Relaxed structures from a DFT study of NH3 adsorbed on bare tetragonal SrTiO3(001), SrO-ended

They can include metastable forms and reference structures, such as a clean host or a free molecule. Learned potentials proposed many of the starting structures, and made any amorphous part.

A slab (H3NO56Sr24Ti16), relaxed in r2SCAN+rVV10 with the first 40 atoms held:
100
Lattice="11.0046 0 0 0 11.0046 0 0 0 25" pbc="T T F"
O 5.495 0.001 5
O 10.998 0.001 5
O 2.754 2.752 5
O 8.257 2.752 5
O 5.495 5.503 5
O 10.998 5.503 5
O 2.754 8.255 5
O 8.257 8.255 5
Sr 2.751 0.003 5.193
Sr 8.253 0.003 5.193
Sr 5.499 2.754 5.193
Sr 11.001 2.754 5.193
Sr 2.751 5.505 5.193
Sr 8.253 5.505 5.193
Sr 5.499 8.256 5.193
Sr 11.001 8.256 5.193
Ti 5.501 0.002 6.918
Ti 11.003 0.002 6.918
Ti 2.749 2.753 6.918
Ti 8.252 2.753 6.918
Ti 5.501 5.505 6.918
Ti 11.003 5.505 6.918
Ti 2.749 8.256 6.918
Ti 8.252 8.256 6.918
O 4.061 1.313 6.957
O 9.564 1.313 6.957
O 1.31 1.441 6.95
O 6.812 1.441 6.95
O 4.188 4.064 6.958
O 9.69 4.064 6.958
O 1.437 4.192 6.951
O 6.939 4.192 6.951
O 4.061 6.816 6.957
O 9.564 6.816 6.957
O 1.31 6.943 6.95
O 6.812 6.943 6.95
O 4.188 9.567 6.958
O 9.69 9.567 6.958
O 1.437 9.694 6.951
O 6.939 9.694 6.951
Sr 2.75 0.003 8.928
Sr 8.258 0.001 8.919
O 2.733 2.746 8.918
Sr -0.001 2.751 8.917
Sr 5.502 2.755 8.915
O 8.245 2.756 8.908
O 0.006 5.5 8.913
Sr 2.748 5.51 8.918
O 5.509 5.502 8.909
Sr 8.251 5.503 8.914
Sr 0.002 8.259 8.923
O 2.732 8.273 8.93
Sr 5.498 8.257 8.917
O 8.243 8.258 8.913
O 0.022 10.994 8.93
O 5.5 10.995 8.918
Ti 0.003 0.002 10.933
Ti 5.508 0.006 10.912
O 1.429 1.32 10.914
O 6.937 1.32 10.866
O 4.189 1.441 10.864
O 9.684 1.435 10.853
Ti 2.752 2.76 10.912
Ti 8.255 2.751 10.904
O 1.318 4.072 10.886
O 6.822 4.073 10.872
O 4.068 4.189 10.861
O 9.574 4.18 10.868
Ti -0.001 5.502 10.907
Ti 5.499 5.508 10.904
O 1.422 6.826 10.875
O 6.928 6.826 10.873
O 4.184 6.935 10.853
O 9.675 6.927 10.86
Ti 2.749 8.26 10.933
Ti 8.249 8.257 10.906
O 6.821 9.574 10.885
O 4.069 9.685 10.909
O 9.575 9.678 10.87
O 1.32 9.576 10.96
Sr 8.252 0.007 12.641
Sr 5.513 2.767 12.635
Sr 10.987 2.755 12.64
Sr 2.756 5.504 12.641
Sr 8.248 5.5 12.629
Sr 5.501 8.241 12.64
Sr 10.958 8.212 12.637
Sr 2.829 0.08 12.689
O 5.509 0.028 12.828
O 2.78 2.764 12.828
O 8.256 2.754 12.823
O 5.499 5.504 12.823
O 10.983 5.512 12.828
O 8.263 8.238 12.828
O 10.896 0.035 12.855
O 2.787 8.151 12.854
H 2.042 9.098 14.395
H 0.84 10.299 14.394
N 1.688 9.946 14.862
H 1.512 9.771 15.841

A slab (H3NO56Sr24Ti16), relaxed in r2SCAN+rVV10 with the first 40 atoms held:
100
Lattice="11.0046 0 0 0 11.0046 0 0 0 25" pbc="T T F"
O 5.495 0.001 5
O 10.998 0.001 5
O 2.754 2.752 5
O 8.257 2.752 5
O 5.495 5.503 5
O 10.998 5.503 5
O 2.754 8.255 5
O 8.257 8.255 5
Sr 2.751 0.003 5.193
Sr 8.253 0.003 5.193
Sr 5.499 2.754 5.193
Sr 11.001 2.754 5.193
Sr 2.751 5.505 5.193
Sr 8.253 5.505 5.193
Sr 5.499 8.256 5.193
Sr 11.001 8.256 5.193
Ti 5.501 0.002 6.918
Ti 11.003 0.002 6.918
Ti 2.749 2.753 6.918
Ti 8.252 2.753 6.918
Ti 5.501 5.505 6.918
Ti 11.003 5.505 6.918
Ti 2.749 8.256 6.918
Ti 8.252 8.256 6.918
O 4.061 1.313 6.957
O 9.564 1.313 6.957
O 1.31 1.441 6.95
O 6.812 1.441 6.95
O 4.188 4.064 6.958
O 9.69 4.064 6.958
O 1.437 4.192 6.951
O 6.939 4.192 6.951
O 4.061 6.816 6.957
O 9.564 6.816 6.957
O 1.31 6.943 6.95
O 6.812 6.943 6.95
O 4.188 9.567 6.958
O 9.69 9.567 6.958
O 1.437 9.694 6.951
O 6.939 9.694 6.951
Sr 2.751 0.003 8.918
Sr 8.256 -0.001 8.92
Sr 0 2.75 8.918
O 2.741 2.753 8.913
Sr 5.502 2.755 8.913
O 8.241 2.753 8.908
O 0.014 5.506 8.916
Sr 2.747 5.508 8.919
O 5.506 5.499 8.908
Sr 8.251 5.503 8.916
Sr -0.001 8.256 8.929
O 2.723 8.267 8.931
Sr 5.497 8.256 8.918
O 8.249 8.266 8.916
O 0.015 10.984 8.93
O 5.506 11.002 8.913
Ti 5.504 0 10.908
O 1.429 1.323 10.877
O 6.926 1.324 10.873
O 4.177 1.429 10.865
O 9.672 1.424 10.852
Ti 8.253 2.749 10.904
Ti 2.748 2.756 10.908
O 1.324 4.077 10.884
O 6.826 4.078 10.872
O 4.072 4.178 10.868
O 9.578 4.17 10.862
Ti 5.497 5.506 10.904
Ti 10.999 5.498 10.912
O 1.42 6.832 10.91
O 6.918 6.83 10.868
O 4.172 6.924 10.853
O 9.662 6.914 10.858
Ti 2.746 8.257 10.933
Ti 8.246 8.251 10.912
O 6.825 9.58 10.884
O 4.071 9.685 10.872
O 9.581 9.677 10.905
Ti 0 11.003 10.933
O 1.321 9.578 10.969
Sr 2.794 0.045 12.633
Sr 8.25 0.013 12.642
Sr 5.503 2.756 12.63
Sr 10.992 2.751 12.639
Sr 2.763 5.501 12.642
Sr 8.239 5.49 12.632
Sr 5.499 8.246 12.64
Sr 10.93 8.183 12.686
O 5.491 0.014 12.829
O 2.766 2.746 12.828
O 8.251 2.75 12.823
O 5.495 5.5 12.823
O 10.971 5.494 12.827
O 8.245 8.227 12.827
O 10.962 0.104 12.855
O 2.855 8.217 12.856
H 1.907 8.961 14.405
H 0.707 10.162 14.412
N 1.059 9.311 14.875
H 1.235 9.481 15.854

A slab (H3NO56Sr24Ti16), relaxed in r2SCAN+rVV10 with the first 40 atoms held:
100
Lattice="11.0046 0 0 0 11.0046 0 0 0 25" pbc="T T F"
O 5.495 0.001 5
O 10.998 0.001 5
O 2.754 2.752 5
O 8.257 2.752 5
O 5.495 5.503 5
O 10.998 5.503 5
O 2.754 8.255 5
O 8.257 8.255 5
Sr 2.751 0.003 5.193
Sr 8.253 0.003 5.193
Sr 5.499 2.754 5.193
Sr 11.001 2.754 5.193
Sr 2.751 5.505 5.193
Sr 8.253 5.505 5.193
Sr 5.499 8.256 5.193
Sr 11.001 8.256 5.193
Ti 5.501 0.002 6.918
Ti 11.003 0.002 6.918
Ti 2.749 2.753 6.918
Ti 8.252 2.753 6.918
Ti 5.501 5.505 6.918
Ti 11.003 5.505 6.918
Ti 2.749 8.256 6.918
Ti 8.252 8.256 6.918
O 4.061 1.313 6.957
O 9.564 1.313 6.957
O 1.31 1.441 6.95
O 6.812 1.441 6.95
O 4.188 4.064 6.958
O 9.69 4.064 6.958
O 1.437 4.192 6.951
O 6.939 4.192 6.951
O 4.061 6.816 6.957
O 9.564 6.816 6.957
O 1.31 6.943 6.95
O 6.812 6.943 6.95
O 4.188 9.567 6.958
O 9.69 9.567 6.958
O 1.437 9.694 6.951
O 6.939 9.694 6.951
O 0.023 0.014 8.93
Sr 2.749 0.003 8.929
O 5.503 0.013 8.916
Sr 8.256 0.002 8.919
O 2.731 2.73 8.929
O 8.244 2.748 8.913
Sr 0 2.752 8.919
Sr 5.497 2.75 8.919
O 0.005 5.507 8.913
Sr 2.749 5.5 8.918
O 5.51 5.506 8.908
Sr 8.251 5.505 8.914
O 8.245 8.249 8.908
Sr 0.002 8.259 8.92
O 2.732 8.257 8.916
Sr 5.502 8.254 8.916
O 4.082 4.172 10.849
Ti 0.004 0.002 10.933
O 6.922 1.331 10.885
O 4.167 1.419 10.904
O 9.676 1.429 10.872
Ti 2.75 2.749 10.931
Ti 8.25 2.751 10.907
O 1.322 4.079 10.875
O 6.828 4.079 10.872
O 9.577 4.178 10.864
Ti 0.001 5.506 10.908
Ti 5.501 5.499 10.903
O 1.419 6.833 10.885
O 6.922 6.833 10.874
O 4.17 6.917 10.862
O 9.675 6.926 10.868
Ti 2.755 8.249 10.913
Ti 8.257 8.256 10.904
O 1.331 9.588 10.91
O 6.838 9.585 10.867
O 4.094 9.661 10.857
O 9.583 9.672 10.851
Ti 5.508 11.001 10.912
O 1.421 1.33 10.969
Sr 5.505 2.764 12.641
Sr 10.96 2.795 12.632
Sr 2.764 5.502 12.639
Sr 8.251 5.506 12.629
Sr 5.515 8.24 12.631
Sr 10.991 8.25 12.641
Sr 8.256 10.995 12.639
Sr 2.824 10.935 12.685
O 8.261 2.768 12.829
O 5.498 5.5 12.823
O 10.984 5.497 12.828
O 2.781 8.246 12.827
O 8.257 8.252 12.823
O 5.505 10.979 12.827
O 2.79 2.858 12.854
O 10.895 10.969 12.854
H 0.84 0.716 14.405
H 2.042 1.917 14.394
N 1.688 1.072 14.868
H 1.516 1.256 15.845
